Relaxed point defects in NbTaNa2Te4 (P-6m2)

Each is one defect in a periodic cell, named by the atoms that it adds and removes. Nearby atoms may have rearranged, and its site needn't be the most stable one. Unless it was free, the lattice is the bulk crystal's, which may come from another functional.

Te in place of one Ta atom (Na14Nb7Ta6Te29, charge -1), relaxed in r2SCAN+rVV10:
56
Lattice="7.5788 6.5634 0 -1.8947 9.8451 0 0 0 16.0374" pbc="T T T"
Nb -0.026 6.58 -0.002
Nb 7.57 6.559 -0.001
Nb 5.721 9.853 -0.001
Nb 3.805 13.132 -0.002
Te 1.885 5.513 1.749
Te 3.823 8.741 1.738
Te 0.014 2.178 1.772
Te 5.68 5.462 1.786
Te -0.019 8.748 1.774
Te 1.909 12.039 1.758
Te 5.686 12.024 1.779
Na 1.881 3.476 3.877
Na 2.018 9.692 3.872
Na 5.693 9.792 4.032
Na 3.732 13.091 4.045
Na -0.07 6.534 4.082
Na 3.738 6.614 4.064
Na 5.629 16.351 4.142
Te 0.298 11.111 5.722
Te 3.743 10.894 6.215
Te 5.602 14.061 6.243
Te 0.01 4.218 6.296
Te 3.745 4.422 6.29
Te 1.743 7.709 6.34
Te 5.573 7.677 6.257
Ta 2.003 3.04 8.017
Ta -0.123 6.401 8.017
Ta 3.698 6.594 8.017
Ta 5.567 9.848 8.017
Ta 1.775 10.089 8.017
Te -1.129 10.266 8.017
Ta 3.674 12.997 8.017
Te 0.01 4.218 9.738
Te 3.745 4.422 9.744
Te 1.743 7.71 9.694
Te 5.572 7.677 9.776
Te 3.743 10.894 9.818
Te 5.602 14.061 9.792
Te 0.298 11.112 10.311
Na 5.629 16.351 11.89
Na -0.071 6.535 11.953
Na 3.738 6.614 11.97
Na 5.693 9.792 12.002
Na 3.733 13.091 11.988
Na 1.879 3.476 12.158
Na 2.017 9.696 12.163
Te 5.681 5.462 14.248
Te 0.012 2.177 14.263
Te 1.884 5.514 14.284
Te -0.02 8.748 14.26
Te 3.824 8.741 14.295
Te 1.909 12.041 14.276
Te 5.686 12.024 14.255
Nb 1.903 3.294 16.035
Nb 3.813 6.555 16.035
Nb 1.89 9.846 16.034

Te in place of one Ta atom (Na14Nb7Ta6Te29, charge -3), loosely relaxed in r2SCAN+rVV10:
56
Lattice="7.5788 6.5634 0 -1.8947 9.8451 0 0 0 16.0374" pbc="T T T"
Nb 3.78 6.517 0.001
Te 3.796 8.726 1.738
Te 0.019 2.151 1.784
Te 1.861 5.436 1.766
Te 5.69 5.463 1.787
Te -0.004 8.73 1.791
Te 1.911 12.033 1.776
Te 5.684 12.02 1.762
Na 3.622 6.512 3.957
Na 2.014 9.756 3.963
Na 5.71 9.868 3.983
Na 1.928 3.296 4.056
Na -0.116 6.515 4.113
Na 3.818 13.172 4.071
Na -1.871 9.835 4.219
Te 5.377 7.685 5.985
Te 0.322 10.964 6.095
Te 3.817 10.969 6.149
Te 0.007 4.288 6.268
Te 3.816 4.447 6.274
Te 1.774 7.637 6.262
Te 5.662 14.194 6.284
Te 0.007 1.281 8.017
Ta 2.048 3.263 8.035
Ta -0.032 6.468 8.021
Ta 3.662 6.64 8.01
Ta 2.141 9.845 8.018
Ta 5.482 9.807 8
Ta 3.733 13.009 8.018
Te 5.66 14.202 9.747
Te -0.006 4.29 9.772
Te 3.83 4.459 9.767
Te 1.784 7.642 9.776
Te 3.832 10.958 9.874
Te 5.407 7.681 9.995
Te 0.359 10.98 9.983
Na -1.857 9.838 11.809
Na -0.115 6.52 11.918
Na 1.931 3.312 11.983
Na 5.712 9.859 12.047
Na 3.82 13.163 11.959
Na 3.65 6.522 12.07
Na 2.03 9.761 12.083
Te 0.018 2.147 14.243
Te 5.691 5.463 14.248
Te -0.004 8.729 14.241
Te 1.863 5.444 14.266
Te 3.798 8.721 14.297
Te 1.916 12.031 14.26
Te 5.685 12.019 14.269
Nb 1.897 3.248 16.031
Nb -0.012 6.562 16.035
Nb -1.883 9.819 16.035
Nb 1.871 9.84 16.035
Nb 5.72 9.824 16.032
Nb 3.797 13.134 16.035

Te in place of one Ta atom (Na14Nb7Ta6Te29, charge -2, atomic moments summing to 0.6 μB), relaxed in r2SCAN+rVV10:
56
Lattice="7.5788 6.5634 0 -1.8947 9.8451 0 0 0 16.0374" pbc="T T T"
Te 3.798 8.718 1.74
Te 0.016 2.15 1.78
Te 1.867 5.439 1.758
Te 5.689 5.46 1.782
Te -0.006 8.731 1.781
Te 1.908 12.025 1.771
Te 5.681 12.015 1.758
Na 2 9.761 3.946
Na 1.929 3.306 4.037
Na 3.633 6.518 3.961
Na 5.713 9.854 3.974
Na 3.832 13.173 4.043
Na -0.11 6.519 4.096
Na -1.872 9.833 4.208
Te 5.379 7.684 6.04
Te 0.329 10.982 6.101
Te 3.832 10.969 6.118
Te 0.002 4.28 6.254
Te 3.835 4.443 6.267
Te 1.772 7.666 6.282
Te 5.66 14.184 6.277
Te 0.001 1.276 8.016
Ta 2.049 3.285 8.021
Ta -0.054 6.436 8.017
Ta 3.67 6.627 8.015
Ta 5.463 9.827 8.012
Ta 2.165 9.906 8.018
Ta 3.737 12.976 8.017
Te 0 4.28 9.781
Te 3.839 4.446 9.768
Te 1.775 7.665 9.754
Te 5.661 14.184 9.756
Te 0.339 10.984 9.946
Te 3.837 10.966 9.912
Te 5.391 7.685 9.976
Na -1.861 9.832 11.822
Na -0.108 6.52 11.936
Na 1.934 3.309 11.996
Na 3.832 13.17 11.99
Na 3.644 6.521 12.071
Na 2.004 9.763 12.091
Na 5.716 9.855 12.06
Te 0.016 2.148 14.251
Te 1.867 5.44 14.274
Te 5.69 5.46 14.251
Te -0.006 8.73 14.253
Te 3.799 8.717 14.292
Te 1.909 12.026 14.263
Te 5.682 12.016 14.275
Nb 1.9 3.247 16.034
Nb 3.791 6.521 16.035
Nb -0.012 6.557 16.035
Nb -1.89 9.823 16.035
Nb 1.886 9.836 16.035
Nb 5.712 9.82 16.034
Nb 3.791 13.128 16.036

Te in place of one Nb atom (Na14Nb6Ta7Te29, charge +1), relaxed in r2SCAN+rVV10:
56
Lattice="7.5788 6.5634 0 -1.8947 9.8451 0 0 0 16.0374" pbc="T T T"
Te 5.513 5.262 1.841
Te 0.046 8.707 1.752
Te 3.858 8.737 1.801
Te 1.822 11.924 1.771
Te 5.682 12.094 1.757
Te 0.093 2.481 1.884
Te 1.921 5.523 1.85
Na -1.864 9.84 3.947
Na 1.872 9.761 4.046
Na 1.978 3.307 4.139
Na 0.01 6.6 4.055
Na 3.821 6.58 4.107
Na 5.686 9.876 4.092
Na 3.79 13.034 4.107
Te 0.023 4.373 6.266
Te 3.825 4.364 6.279
Te 1.922 7.638 6.271
Te 5.732 7.649 6.255
Te 0.016 10.919 6.254
Te 3.801 10.912 6.271
Te 5.701 14.216 6.252
Ta 1.91 3.254 8.015
Ta 0.008 6.558 8.014
Ta 3.836 6.558 8.015
Ta -1.87 9.825 8.016
Ta 1.898 9.823 8.015
Ta 5.711 9.826 8.016
Ta 3.824 13.106 8.016
Te 0.024 4.374 9.765
Te 3.824 4.365 9.751
Te 1.922 7.637 9.757
Te 5.731 7.649 9.777
Te 0.018 10.919 9.777
Te 3.801 10.911 9.761
Te 5.702 14.214 9.779
Na 1.978 3.304 11.892
Na 3.819 6.58 11.922
Na 5.688 9.876 11.939
Na 3.79 13.032 11.922
Na 0.014 6.6 11.976
Na 1.874 9.759 11.985
Na -1.861 9.838 12.081
Te 0.094 2.482 14.148
Te 5.513 5.261 14.189
Te 1.922 5.523 14.181
Te 3.86 8.736 14.23
Te 0.044 8.709 14.279
Te 1.822 11.923 14.261
Te 5.682 12.095 14.276
Nb 1.993 3.443 16.035
Nb 0.086 6.527 16.034
Nb 3.725 6.535 16.034
Te 6.755 7.079 16.033
Nb 1.979 9.749 16.034
Nb 5.702 9.926 16.034
Nb 3.661 12.992 16.034

Te in place of one Nb atom (Na14Nb6Ta7Te29, charge -1), relaxed in r2SCAN+rVV10:
56
Lattice="7.5788 6.5634 0 -1.8947 9.8451 0 0 0 16.0374" pbc="T T T"
Te 0.017 8.719 1.774
Te 3.859 8.728 1.773
Te 1.845 11.946 1.758
Te 5.674 12.068 1.764
Te 0.126 2.462 1.879
Te 5.532 5.267 1.917
Te 1.902 5.551 1.857
Na -1.868 9.856 3.879
Na -0.001 6.621 3.991
Na 1.875 9.75 3.962
Na 5.697 9.865 4.018
Na 2.015 3.33 4.068
Na 3.802 6.59 4.058
Na 3.783 13.001 4.058
Te 0.02 10.918 6.248
Te 0.024 4.374 6.259
Te 3.824 4.362 6.277
Te 1.916 7.64 6.268
Te 5.727 7.646 6.255
Te 3.804 10.903 6.266
Te 5.699 14.21 6.251
Ta 1.909 3.253 8.015
Ta 0.007 6.555 8.015
Ta 3.827 6.557 8.016
Ta -1.867 9.825 8.016
Ta 1.898 9.822 8.015
Ta 5.713 9.824 8.016
Ta 3.823 13.097 8.016
Te 0.024 4.374 9.773
Te 3.823 4.361 9.753
Te 1.915 7.64 9.762
Te 5.727 7.646 9.778
Te 0.021 10.919 9.783
Te 3.802 10.901 9.767
Te 5.699 14.21 9.781
Na 2.016 3.331 11.963
Na 0.001 6.62 12.039
Na 3.802 6.588 11.972
Na 5.698 9.865 12.013
Na 3.782 12.999 11.972
Na 1.873 9.748 12.07
Na -1.868 9.854 12.154
Te 5.532 5.265 14.113
Te 0.127 2.462 14.151
Te 1.902 5.552 14.174
Te 0.015 8.717 14.258
Te 3.859 8.727 14.256
Te 1.846 11.946 14.272
Te 5.674 12.07 14.266
Nb 1.98 3.497 16.034
Nb 0.045 6.499 16.035
Nb 3.736 6.471 16.034
Te 6.704 7.07 16.033
Nb 1.958 9.771 16.033
Nb 5.743 9.918 16.033
Nb 3.71 13.027 16.034

Te in place of one Nb atom (Na14Nb6Ta7Te29, charge -3), relaxed in r2SCAN+rVV10:
56
Lattice="7.5788 6.5634 0 -1.8947 9.8451 0 0 0 16.0374" pbc="T T T"
Nb 1.951 3.366 0
Nb 0.159 6.608 0
Nb 3.599 6.579 0
Nb 2.022 9.807 0
Nb 5.699 9.92 0
Nb 3.645 13.175 0
Te 5.665 15.169 0
Te 0.021 2.194 1.75
Te 1.871 5.453 1.837
Te 3.884 8.777 1.775
Te 1.876 11.982 1.767
Te 5.678 12.102 1.77
Te 5.375 5.446 1.99
Te 0.28 8.723 2.013
Na 7.566 6.57 3.814
Na 1.865 3.262 3.923
Na 5.795 9.88 3.896
Na -0.025 6.535 4.011
Na 3.645 6.656 4.045
Na 2.047 9.897 4.043
Na 3.768 13.093 3.978
Te 5.681 7.668 6.246
Te -0.008 10.946 6.245
Te 0 4.385 6.267
Te 3.765 4.374 6.253
Te 1.885 7.678 6.288
Te 3.813 10.959 6.275
Te 5.669 14.25 6.253
Ta 1.886 3.273 8.019
Ta -0.029 6.577 8.019
Ta 3.795 6.556 8.019
Ta 7.569 6.584 8.019
Ta 5.696 9.837 8.019
Ta 1.884 9.878 8.019
Ta 3.773 13.158 8.019
Te 1.886 7.678 9.75
Te 0 4.384 9.77
Te 3.765 4.373 9.785
Te 5.681 7.668 9.792
Te -0.008 10.946 9.792
Te 3.813 10.959 9.763
Te 5.669 14.25 9.785
Na -0.025 6.535 12.027
Na 3.645 6.656 11.993
Na 2.047 9.898 11.994
Na 1.865 3.262 12.115
Na 5.795 9.88 12.141
Na 3.768 13.093 12.06
Na 7.566 6.57 12.224
Te 5.375 5.446 14.048
Te 0.28 8.724 14.025
Te 1.871 5.453 14.2
Te 0.02 2.193 14.288
Te 3.884 8.776 14.262
Te 1.877 11.983 14.271
Te 5.678 12.102 14.267

Te in place of one Nb atom (Na14Nb6Ta7Te29, charge -2, atomic moments summing to 0.8 μB), loosely relaxed in r2SCAN+rVV10:
56
Lattice="7.5788 6.5634 0 -1.8947 9.8451 0 0 0 16.0374" pbc="T T T"
Nb 1.941 3.375 0
Nb 3.575 6.542 0
Nb 0.16 6.586 0
Nb 2.027 9.805 0
Nb 5.708 9.954 0
Nb 3.654 13.138 0
Te 5.673 15.236 0
Te 0.014 2.202 1.758
Te 3.893 8.754 1.775
Te 1.86 11.982 1.77
Te 5.679 12.112 1.778
Te 1.861 5.441 1.864
Te 5.387 5.438 1.937
Te 0.28 8.727 1.955
Na 7.572 6.573 3.834
Na 5.795 9.882 3.927
Na 1.849 3.245 3.964
Na -0.028 6.548 4.033
Na 3.76 13.1 3.991
Na 3.679 6.64 4.069
Na 2.029 9.891 4.059
Te 5.686 7.672 6.248
Te 0.003 4.39 6.271
Te 3.771 4.378 6.257
Te 1.886 7.681 6.286
Te -0.008 10.945 6.251
Te 3.813 10.96 6.273
Te 5.666 14.252 6.253
Ta 1.889 3.276 8.019
Ta -0.029 6.583 8.019
Ta 3.798 6.564 8.019
Ta 7.567 6.582 8.019
Ta 5.696 9.843 8.019
Ta 1.888 9.878 8.019
Ta 3.776 13.155 8.019
Te 0.003 4.39 9.767
Te 3.771 4.378 9.781
Te 1.887 7.681 9.752
Te 5.686 7.672 9.79
Te -0.008 10.945 9.787
Te 3.813 10.96 9.765
Te 5.667 14.252 9.785
Na -0.028 6.548 12.005
Na 3.679 6.64 11.969
Na 2.029 9.891 11.979
Na 3.761 13.1 12.047
Na 1.848 3.245 12.074
Na 5.795 9.882 12.11
Na 7.572 6.573 12.203
Te 5.387 5.438 14.101
Te 0.28 8.728 14.082
Te 1.861 5.441 14.174
Te 0.014 2.201 14.279
Te 3.894 8.754 14.263
Te 1.86 11.983 14.268
Te 5.679 12.112 14.259

One Na vacancy (Na31Nb16Ta16Te64, charge -1), relaxed in r2SCAN+rVV10:
127
Lattice="15.1576 0 0 7.5788 13.1268 0 0 0 16.0374" pbc="T T T"
Nb 5.682 3.279 0
Nb 9.47 3.278 0
Nb 7.576 6.558 0
Nb 11.37 6.562 0.007
Nb 15.155 6.56 0.008
Nb 18.941 6.562 0.007
Nb 13.261 9.841 0.008
Nb 17.049 9.841 0.008
Nb 15.155 13.119 0.006
Te 3.78 2.183 1.767
Te 7.579 2.185 1.774
Te 11.375 2.182 1.767
Te 15.158 2.153 1.768
Te 5.682 5.469 1.774
Te 9.474 5.469 1.774
Te 13.264 5.454 1.781
Te 17.05 5.455 1.781
Te 15.157 8.749 1.784
Te 7.579 8.757 1.767
Te 11.357 8.757 1.781
Te 18.957 8.757 1.781
Te 9.444 12.048 1.766
Te 13.252 12.037 1.78
Te 17.064 12.036 1.781
Te 20.869 12.048 1.767
Na 3.701 0 4.016
Na 7.579 0.001 4.021
Na 1.85 3.204 4.027
Na 13.308 3.203 4.027
Na 5.675 3.275 4.012
Na 9.484 3.275 4.012
Na 15.158 6.549 4.022
Na 3.79 6.562 4.021
Na 7.579 6.573 4.012
Na 11.368 6.562 4.021
Na 5.728 9.918 4.016
Na 9.432 9.921 4.02
Na 13.252 9.852 4.022
Na 17.063 9.851 4.022
Na 19.036 13.125 4.023
Te 1.87 1.079 6.266
Te 5.673 1.092 6.258
Te 9.486 1.091 6.258
Te 13.291 1.079 6.267
Te 3.783 4.368 6.258
Te 7.58 4.375 6.251
Te 11.377 4.367 6.258
Te 15.158 4.369 6.272
Te 5.688 7.67 6.257
Te 9.471 7.669 6.257
Te 13.264 7.657 6.262
Te 17.053 7.658 6.262
Te 11.362 10.944 6.271
Te 15.158 10.941 6.262
Te 18.954 10.942 6.27
Te 7.579 10.971 6.266
Ta 0.004 0.003 8.038
Ta 3.783 0.013 8.026
Ta 7.583 0.008 8.015
Ta 11.383 0.012 8.025
Ta 1.902 3.271 8.025
Ta 5.69 3.286 8.015
Ta 9.476 3.285 8.015
Ta 13.263 3.271 8.026
Ta 3.797 6.565 8.015
Ta 7.582 6.564 8.014
Ta 11.369 6.565 8.015
Ta 15.161 6.569 8.021
Ta 13.268 9.847 8.021
Ta 17.054 9.847 8.021
Ta 5.702 9.852 8.025
Ta 9.463 9.852 8.025
Te 1.896 1.095 9.795
Te 5.687 1.097 9.774
Te 9.474 1.096 9.774
Te 13.264 1.094 9.795
Te 3.793 4.376 9.774
Te 7.58 4.377 9.772
Te 11.366 4.376 9.774
Te 15.159 4.375 9.778
Te 5.687 7.655 9.774
Te 9.473 7.655 9.774
Te 13.26 7.656 9.776
Te 17.057 7.656 9.776
Te 7.58 10.939 9.795
Te 11.369 10.939 9.778
Te 15.158 10.944 9.776
Te 18.949 10.939 9.778
Na 0 -0.001 12.022
Na 7.579 0 12.022
Na 5.688 3.284 12.02
Na 9.47 3.283 12.02
Na 13.262 3.287 12.02
Na 17.052 3.288 12.02
Na 3.79 6.563 12.021
Na 7.579 6.558 12.021
Na 11.368 6.563 12.021
Na 15.158 6.562 12.022
Na 5.681 9.839 12.021
Na 9.479 9.841 12.02
Na 13.262 9.845 12.022
Na 17.053 9.845 12.023
Na 11.374 13.125 12.02
Na 18.943 13.123 12.02
Te 15.156 2.19 14.247
Te 9.476 12.03 14.248
Te 20.838 12.029 14.248
Te 3.788 2.187 14.262
Te 7.578 2.182 14.267
Te 11.368 2.185 14.263
Te 5.679 5.471 14.267
Te 9.477 5.47 14.268
Te 13.264 5.47 14.269
Te 17.05 5.472 14.269
Te 7.58 8.75 14.263
Te 11.371 8.75 14.269
Te 15.157 8.75 14.271
Te 18.943 8.75 14.269
Te 13.264 12.029 14.269
Te 17.05 12.029 14.269
Nb 13.272 3.273 16.033
Nb 17.037 3.274 16.032
Nb 9.473 9.853 16.033
Nb 20.837 9.853 16.033
Nb 7.576 13.123 16.016
Nb 11.356 13.116 16.033
Nb 18.953 13.115 16.033
